Relaxed structures: R-3m RbDyS2(0001) on F-43m GaAs(111)B

4 cells of RbDyS2(0001) on 4 of GaAs(111)B, with [2-1-10] along [10-1]; the film is strained by −1.1% and −1.1% in the plane and +0.8% along its normal. The learned potential PET-MAD placed the film on the substrate, for up to three pairs of terminations. DFT then relaxed up to 6 Å on each side of the interface, with the rest of the substrate held and the rest of the film rigid, and the same atoms of each slab alone.

The interface (28 As, 12 Dy, 28 Ga, 12 Rb and 24 S atoms), relaxed in r2SCAN+rVV10:
104
Lattice="7.9899 0 0 -3.9949 6.9194 0 0 0 60.48" pbc="T T F"
Ga 3.992 2.481 7.725
Ga -2.154 5.673 7.726
Ga 2.153 5.671 7.721
As -0.003 0.291 7.809
As -1.746 3.308 7.808
As 1.741 3.31 7.806
As 0 6.915 7.869
Ga 0.002 0.004 10.291
Ga -1.991 3.454 10.29
Ga 1.993 3.455 10.288
Ga 0.003 6.918 10.365
As 3.996 4.611 11.145
As 1.993 1.155 11.155
As 6.001 1.155 11.156
As 0.002 4.604 11.155
Ga 1.998 1.153 13.592
Ga 5.992 1.153 13.592
Ga 0 4.613 13.592
Ga 3.995 4.613 13.592
As 0 2.307 14.407
As 3.995 2.307 14.407
As -1.998 5.766 14.407
As 1.998 5.766 14.407
Ga 0 2.307 16.854
Ga 3.995 2.307 16.854
Ga -1.998 5.766 16.854
Ga 1.998 5.766 16.854
As 0 0 17.669
As 3.995 0 17.669
As -1.997 3.46 17.669
As 1.997 3.46 17.669
Ga 0 0 20.115
Ga 3.995 0 20.115
Ga -1.997 3.46 20.115
Ga 1.997 3.46 20.115
As 1.998 1.153 20.931
As 5.992 1.153 20.931
As 0 4.613 20.931
As 3.995 4.613 20.931
Ga 1.998 1.153 23.377
Ga 5.992 1.153 23.377
Ga 0 4.613 23.377
Ga 3.995 4.613 23.377
As -1.999 5.766 24.146
As 0.009 2.313 24.186
As 3.98 2.314 24.204
As 1.995 5.75 24.217
Ga -0.149 2.24 26.64
Ga -2.02 5.764 26.566
Ga 4.126 2.226 26.669
Ga 1.976 5.964 26.687
As 1.987 3.469 27.323
As 0.039 0.005 27.562
As -2.001 3.504 27.568
As -0.083 6.906 27.585
Ga 1.875 3.289 29.698
Rb 5.945 1.117 29.949
Rb -2.081 5.702 30.073
S 1.879 3.365 31.927
S 5.885 3.363 32.292
S 3.873 6.845 32.294
S -0.081 6.852 32.287
Dy 1.893 1.014 33.681
Dy -0.156 4.561 33.679
Dy 3.945 4.562 33.691
Dy 5.887 1.071 33.77
S -0.052 2.255 35.175
S 3.837 2.253 35.179
S 1.891 5.622 35.177
S -2.102 5.683 35.193
Rb 1.89 3.378 37.539
Rb 5.885 3.378 37.539
Rb -0.107 6.838 37.539
Rb 3.888 6.838 37.539
S 1.891 1.07 39.883
S 5.886 1.07 39.883
S -0.107 4.53 39.883
S 3.888 4.53 39.883
Dy -0.107 2.225 41.374
Dy 3.887 2.225 41.374
Dy -2.105 5.685 41.374
Dy 1.89 5.685 41.374
S 1.89 3.378 42.865
S 5.885 3.378 42.865
S -0.107 6.838 42.865
S 3.887 6.838 42.865
Rb 1.89 1.071 45.207
Rb 5.885 1.071 45.207
Rb -0.107 4.531 45.207
Rb 3.888 4.531 45.207
S -0.097 2.216 47.529
S 3.874 2.23 47.529
S -2.118 5.69 47.529
S 1.901 5.675 47.529
Dy 5.9 3.365 49.018
Dy -0.092 6.825 49.018
Dy 1.875 3.383 49.051
Dy 3.872 6.843 49.051
S 1.891 1.069 50.533
S 5.882 1.073 50.513
S -0.11 4.533 50.513
S 3.889 4.528 50.533
Rb 3.906 2.213 52.593
Rb -2.086 5.673 52.593

The strained slab of R-3m RbDyS2(0001) alone (12 Dy, 12 Rb and 24 S atoms), relaxed in r2SCAN+rVV10:
48
Lattice="7.9899 0 0 -3.9949 6.9194 0 0 0 35.84" pbc="T T F"
Rb 3.899 2.246 6.751
Rb -2.094 5.706 6.751
S 1.915 3.392 8.769
S 5.911 3.391 8.755
S -0.082 6.851 8.755
S 3.912 6.852 8.769
Dy 5.93 1.073 10.241
Dy -0.062 4.533 10.241
Dy 1.899 1.094 10.268
Dy 3.896 4.554 10.268
S -0.092 2.244 11.745
S 3.926 2.231 11.743
S -2.066 5.69 11.743
S 1.906 5.703 11.745
Rb 1.916 3.391 14.087
Rb 5.911 3.391 14.087
Rb -0.081 6.85 14.087
Rb 3.914 6.85 14.087
S 1.917 1.083 16.431
S 5.912 1.083 16.431
S -0.08 4.543 16.431
S 3.915 4.543 16.431
Dy -0.081 2.238 17.922
Dy 3.914 2.238 17.922
Dy -2.079 5.698 17.922
Dy 1.916 5.698 17.922
S 1.916 3.391 19.413
S 5.911 3.391 19.413
S -0.081 6.851 19.413
S 3.914 6.851 19.413
Rb 1.916 1.084 21.756
Rb 5.911 1.084 21.756
Rb -0.081 4.544 21.756
Rb 3.914 4.544 21.756
S -0.07 2.228 24.077
S 3.9 2.243 24.078
S -2.092 5.703 24.078
S 1.927 5.688 24.077
Dy 1.901 3.396 25.599
Dy 5.927 3.378 25.567
Dy -0.066 6.838 25.567
Dy 3.899 6.855 25.599
S 1.918 1.081 27.081
S 5.909 1.086 27.061
S -0.084 4.546 27.061
S 3.915 4.541 27.081
Rb 3.932 2.226 29.141
Rb -2.06 5.686 29.141

The interface (28 As, 12 Dy, 28 Ga, 12 Rb and 24 S atoms), relaxed in r2SCAN+rVV10:
104
Lattice="7.9899 0 0 -3.9949 6.9194 0 0 0 61.44" pbc="T T F"
As -2.003 5.761 6.798
Ga -2.003 3.704 8.356
Ga -3.782 6.794 8.364
Ga -0.223 6.79 8.366
As 5.984 1.148 8.885
Ga 1.994 3.463 9.239
As 1.994 1.129 9.504
As -0.03 4.619 9.505
As 4.017 4.624 9.508
Ga 5.992 1.155 11.602
Ga 1.997 1.166 11.926
Ga 0.011 4.606 11.925
Ga 3.985 4.607 11.929
As 0 2.307 12.66
As 3.995 2.307 12.66
As -1.998 5.766 12.66
As 1.998 5.766 12.66
Ga 0 2.307 15.106
Ga 3.995 2.307 15.106
Ga -1.998 5.766 15.106
Ga 1.998 5.766 15.106
As 0 0 15.922
As 3.995 0 15.922
As -1.997 3.46 15.922
As 1.997 3.46 15.922
Ga 0 0 18.368
Ga 3.995 0 18.368
Ga -1.997 3.46 18.368
Ga 1.997 3.46 18.368
As 1.998 1.153 19.184
As 5.992 1.153 19.184
As 0 4.613 19.184
As 3.995 4.613 19.184
Ga 1.998 1.153 21.63
Ga 5.992 1.153 21.63
Ga 0 4.613 21.63
Ga 3.995 4.613 21.63
As 0 2.307 22.446
As 3.995 2.307 22.446
As -1.998 5.766 22.446
As 1.998 5.766 22.446
Ga -0.008 2.289 24.896
Ga 3.988 2.315 24.902
Ga -2.018 5.781 24.898
Ga 2.008 5.784 24.896
As 7.985 0.003 25.704
As -1.985 3.475 25.718
As 1.968 3.478 25.711
As -0.005 6.908 25.724
Ga 3.987 0.468 28.121
Ga 2.418 3.231 28.093
Ga 5.566 3.239 28.107
Ga 3.989 6.905 28.138
As 1.924 1.136 29.185
As 6.053 1.123 29.192
As 3.975 4.679 29.224
Rb -0.005 2.235 32.114
Rb 3.99 2.242 32.089
S 1.991 1.091 34.325
S 5.987 1.091 34.325
S -0.01 4.525 34.34
S 3.986 4.526 34.345
Dy 1.989 3.4 35.803
Dy 5.983 3.4 35.804
Dy -0.008 6.831 35.764
Dy 3.987 6.83 35.767
S -0.011 2.222 37.312
S 3.983 2.221 37.311
S -2.006 5.708 37.307
S 1.987 5.708 37.307
Rb 1.986 1.083 39.639
Rb 5.981 1.083 39.639
Rb -0.011 4.543 39.639
Rb 3.984 4.543 39.639
S 1.985 3.389 41.984
S 5.98 3.389 41.984
S -0.012 6.848 41.984
S 3.983 6.848 41.984
Dy -0.011 2.237 43.474
Dy 3.984 2.237 43.474
Dy -2.009 5.696 43.474
Dy 1.986 5.696 43.474
S 1.986 1.083 44.965
S 5.981 1.083 44.965
S -0.011 4.543 44.965
S 3.984 4.543 44.965
Rb 1.986 3.39 47.308
Rb 5.981 3.39 47.308
Rb -0.011 6.849 47.308
Rb 3.984 6.849 47.308
S -0.014 2.251 49.63
S 3.981 2.251 49.63
S -2.011 5.682 49.629
S 1.984 5.682 49.629
Dy 1.983 1.063 51.119
Dy 5.977 1.063 51.119
Dy -0.015 4.558 51.151
Dy 3.98 4.558 51.151
S 1.984 3.387 52.633
S 5.979 3.387 52.633
S -0.011 6.853 52.614
S 3.984 6.853 52.614
Rb -0.012 2.215 54.693
Rb 3.983 2.215 54.693
